Relaxed surfaces of V2SiO5 (P-1)

Miller indices refer to the conventional cell with roughly a = 7.4 Å, b = 8.2 Å, c = 5.8 Å, alpha = 90.0°, beta = 101.1°, gamma = 106.0°. A slab's termination, or an adsorbate's site, needn't be the most stable one. Unless it was free, the lattice is the bulk crystal's, which may come from another functional.

A (100) slab (80 O, 16 Si and 32 V atoms), relaxed in r2SCAN:
128
Lattice="5.7989 0 0 0.1365 16.1822 0 0 0 27.3571" pbc="T T F"
O 0.804 7.01 7.402
O 3.702 7.127 7.411
O 0.866 15.103 7.409
O 3.762 15.224 7.407
O 0.75 2.678 7.559
O 3.619 3.354 7.555
V 3.707 5.27 7.638
O 0.817 10.767 7.559
O 3.683 11.454 7.555
V 0.81 0.767 7.714
V 0.875 8.855 7.713
V 3.767 13.37 7.66
O 2.062 5.031 8.629
O 5.279 5.045 8.627
O 2.123 13.124 8.639
O 5.345 13.135 8.639
O 2.379 0.984 8.715
O 4.95 0.985 8.651
Si 0.78 6.024 8.669
Si 3.742 8.082 8.7
O 2.448 9.072 8.707
O 5.017 9.076 8.65
Si 0.842 14.117 8.676
Si 3.811 16.176 8.7
V 2.171 3.019 8.806
V 5.075 3.004 8.785
V 2.239 11.109 8.804
V 5.142 11.095 8.785
O 0.747 6.87 10.07
O 3.733 7.205 10.079
O 0.812 14.965 10.076
O 3.8 15.293 10.075
O 0.686 2.756 10.221
O 3.637 3.289 10.196
O 0.756 10.848 10.22
O 3.706 11.379 10.198
V 2.206 7.046 11.391
V 2.275 15.137 11.392
V 5.112 7.052 11.515
V 5.178 15.143 11.517
O 2.02 0.94 11.637
Si 0.687 1.868 11.589
Si 3.667 4.121 11.603
O 2.09 9.03 11.635
Si 0.756 9.959 11.588
Si 3.735 12.211 11.603
O 5.154 0.915 11.7
O 2.329 5.058 11.679
O 5.003 5.078 11.711
O 5.224 9.005 11.699
O 2.398 13.149 11.679
O 5.07 13.17 11.713
O 3.721 3.042 12.827
O 3.538 7.262 12.84
O 3.79 11.132 12.827
O 3.607 15.354 12.841
O 0.661 2.897 12.878
O 0.847 6.849 12.863
O 0.73 10.988 12.877
O 0.916 14.94 12.864
V 3.561 1.102 13.013
V 0.782 4.876 12.998
V 3.63 9.192 13.012
V 0.851 12.967 12.997
V 5.101 2.843 14.345
V 5.171 10.932 14.344
V 2.15 7.159 14.359
V 2.218 15.25 14.36
O 4.942 0.903 14.53
O 2.202 1.047 14.481
O 5.193 4.773 14.517
O 2.086 5.186 14.494
O 5.01 8.993 14.531
O 2.271 9.138 14.479
O 5.261 12.863 14.516
O 2.153 13.277 14.493
O 3.729 6.957 15.646
O 3.798 15.047 15.644
O 0.843 3.005 15.722
O 3.508 3.03 15.658
O 0.604 6.977 15.678
O 0.912 11.095 15.72
O 3.578 11.12 15.657
O 0.671 15.068 15.678
Si 2.176 2.076 15.769
V 3.62 4.983 15.842
Si 5.065 7.914 15.754
Si 2.246 10.167 15.768
V 3.69 13.074 15.84
Si 5.133 16.006 15.754
V 0.727 4.989 15.966
V 0.795 13.08 15.965
O 2.176 1.187 17.137
O 2.246 9.279 17.136
O 5.026 0.656 17.159
O 5.095 8.746 17.161
O 4.998 4.83 17.278
O 2.186 5.165 17.287
O 5.068 12.924 17.282
O 2.257 13.252 17.281
V 0.694 0.926 18.553
V 3.589 0.94 18.572
V 0.762 9.016 18.551
V 3.657 9.031 18.572
O 0.554 11.051 18.642
O 0.485 2.963 18.65
O 3.714 2.959 18.707
Si 4.989 3.953 18.657
Si 2.152 6.011 18.688
O 0.87 7.004 18.728
O 3.453 6.99 18.73
O 3.781 11.05 18.706
Si 5.058 12.042 18.657
Si 2.227 14.1 18.681
O 0.946 15.093 18.718
O 3.523 15.082 18.718
V 2.058 3.18 19.644
V 2.123 11.268 19.643
V 5.024 6.765 19.719
V 5.101 14.847 19.697
O 5.048 0.581 19.802
O 2.115 1.268 19.798
O 5.113 8.681 19.802
O 2.182 9.357 19.798
O 5.03 4.908 19.946
O 5.106 12.993 19.95
O 2.203 13.114 19.948
O 2.128 5.025 19.955

A (011) slab (120 O, 24 Si and 48 V atoms), relaxed in r2SCAN:
192
Lattice="7.4752 0 0 -1.9655 19.8921 0 0 0 29.1576" pbc="T T F"
O 6.428 3.789 7.438
O 5.446 13.735 7.438
O 1.757 4.186 8.006
O 0.774 14.132 8.006
V 5.086 2.663 8.253
V 4.104 12.609 8.253
O 3.599 1.546 8.43
O 2.616 11.492 8.43
O 2.725 6.649 8.471
O 1.743 16.595 8.471
V 0.403 3.091 8.601
O 4.233 4.432 8.624
V 5.922 5.296 8.553
V -0.58 13.037 8.601
O 3.25 14.378 8.624
V 4.939 15.243 8.553
Si 2.742 5.081 8.898
Si 1.759 15.027 8.898
O 6.372 1.816 9.131
O 5.77 7.062 9.107
O 5.39 11.762 9.131
O 4.787 17.008 9.107
V 2.238 8.022 9.594
V 1.255 17.968 9.594
O -0.385 4.459 9.844
O -0.786 9.468 9.817
O -1.367 14.405 9.844
O -1.769 19.414 9.817
Si 2.972 1.412 9.913
O 1.425 1.932 9.894
Si 1.989 11.358 9.913
O 0.442 11.878 9.894
O 0.631 7.315 10.238
Si 6.554 7.932 10.211
O -0.352 17.261 10.238
Si 5.571 17.878 10.211
O 2.184 9.795 10.432
O 1.201 19.741 10.432
O 2.414 4.94 10.506
O 1.432 14.886 10.506
V 7.244 1.077 10.746
V 6.261 11.023 10.746
O 3.813 2.332 10.995
O 2.831 12.278 10.995
O 3.278 7.487 11.168
O 2.295 17.433 11.168
Si 6.619 4.295 11.399
Si 5.636 14.241 11.399
O 5.115 4.968 11.465
O 4.133 14.914 11.465
O 5.599 0.201 11.717
V 1.66 6.365 11.657
O 4.617 10.147 11.717
V 0.677 16.311 11.657
O 6.543 2.727 11.783
O 5.998 7.767 11.752
O 5.561 12.673 11.783
O 5.016 17.714 11.752
V 3.473 3.964 12.011
V 2.49 13.91 12.011
V 2.931 9.124 12.248
V 1.948 19.07 12.248
O 0.175 5.163 12.314
O -0.808 15.109 12.314
O 0.769 0.625 12.453
V 4.519 6.595 12.471
O -0.214 10.571 12.453
V 3.536 16.541 12.471
V 4.953 1.772 12.643
V 3.97 11.718 12.643
O 1.897 3.029 12.943
O 1.417 7.913 12.935
O 0.914 12.975 12.943
O 0.435 17.859 12.935
O 2.842 5.524 12.994
O 1.859 15.47 12.994
V 5.786 9.321 13.075
V 4.803 19.268 13.075
O 3.299 0.788 13.21
O 2.317 10.734 13.21
Si 1.799 1.455 13.399
Si 0.817 11.401 13.399
O 4.152 8.22 13.543
O 3.17 18.166 13.543
O 4.602 3.42 13.657
O 3.62 13.366 13.657
V 1.228 4.607 13.908
V 0.245 14.553 13.908
O 5.968 0.844 14.204
O 5.356 5.911 14.177
O 4.986 10.79 14.204
O 4.373 15.857 14.177
Si 0.864 7.82 14.467
O -0.693 8.331 14.468
Si -0.119 17.766 14.467
O -1.676 18.277 14.468
O 7.004 3.841 14.689
Si 5.447 4.352 14.691
O 6.021 13.787 14.689
Si 4.464 14.298 14.691
O 1.325 1.381 14.954
O 0.955 6.261 14.981
O 0.343 11.327 14.954
O -0.028 16.207 14.981
V 5.083 7.565 15.25
V 4.1 17.511 15.25
O 1.709 8.752 15.501
O 0.726 18.698 15.501
O 2.158 3.951 15.614
O 1.176 13.897 15.614
Si 5.494 0.77 15.758
Si 4.512 10.717 15.758
O 3.994 1.437 15.947
O 3.012 11.383 15.947
V 0.525 2.85 16.082
V -0.458 12.796 16.082
O 4.893 4.259 16.223
O 3.469 6.648 16.163
O 4.414 9.143 16.214
O 3.911 14.205 16.223
O 2.487 16.594 16.163
O 3.431 19.089 16.214
V 2.341 0.454 16.515
V 1.358 10.4 16.515
O 6.524 1.601 16.704
V 1.792 5.577 16.687
O 5.542 11.547 16.704
V 0.809 15.523 16.687
O 6.136 7.009 16.844
O 5.153 16.955 16.844
V 3.38 3.048 16.909
V 2.397 12.994 16.909
V 2.838 8.207 17.147
V 1.855 18.153 17.147
O 1.694 2.025 17.441
O 0.313 4.404 17.405
O -0.233 9.444 17.374
O 0.712 11.971 17.441
O -0.67 14.35 17.405
O -1.215 19.39 17.374
V 4.651 5.807 17.501
V 3.668 15.753 17.501
O 1.196 7.204 17.692
O 0.213 17.15 17.692
Si -0.308 7.877 17.758
Si -1.291 17.823 17.758
O 3.033 4.685 17.989
O 2.05 14.631 17.989
O 2.497 9.84 18.162
O 1.515 19.786 18.162
V 0.049 1.149 18.412
V -0.933 11.095 18.412
O 4.127 2.377 18.726
O 3.896 7.232 18.651
O 3.145 12.323 18.726
O 2.914 17.178 18.651
Si -0.243 4.24 18.947
O 5.68 4.857 18.92
Si -1.226 14.186 18.946
O 4.697 14.803 18.92
Si 4.322 0.814 19.245
Si 3.339 10.76 19.245
O 5.869 0.294 19.264
O 7.097 2.704 19.34
O 6.696 7.713 19.313
O 4.886 10.24 19.264
O 6.114 12.65 19.34
O 5.713 17.659 19.313
V 4.073 4.15 19.563
V 3.09 14.096 19.563
O 0.921 0.41 20.026
O -0.062 10.356 20.026
O 0.541 5.109 20.05
O -0.441 15.055 20.05
Si 3.569 7.091 20.259
Si 2.586 17.037 20.259
O 2.078 7.74 20.533
O 1.095 17.686 20.533
V 0.389 6.875 20.605
V 5.908 9.08 20.556
V -0.594 16.821 20.605
V 4.925 19.026 20.556
O 3.694 0.68 20.727
O 3.585 5.523 20.687
O 2.712 10.626 20.727
O 2.603 15.469 20.687
V 1.224 9.509 20.905
V 0.242 19.455 20.905
O 4.554 7.986 21.152
O 3.571 17.932 21.152
O -0.117 8.383 21.719
O -1.1 18.329 21.719
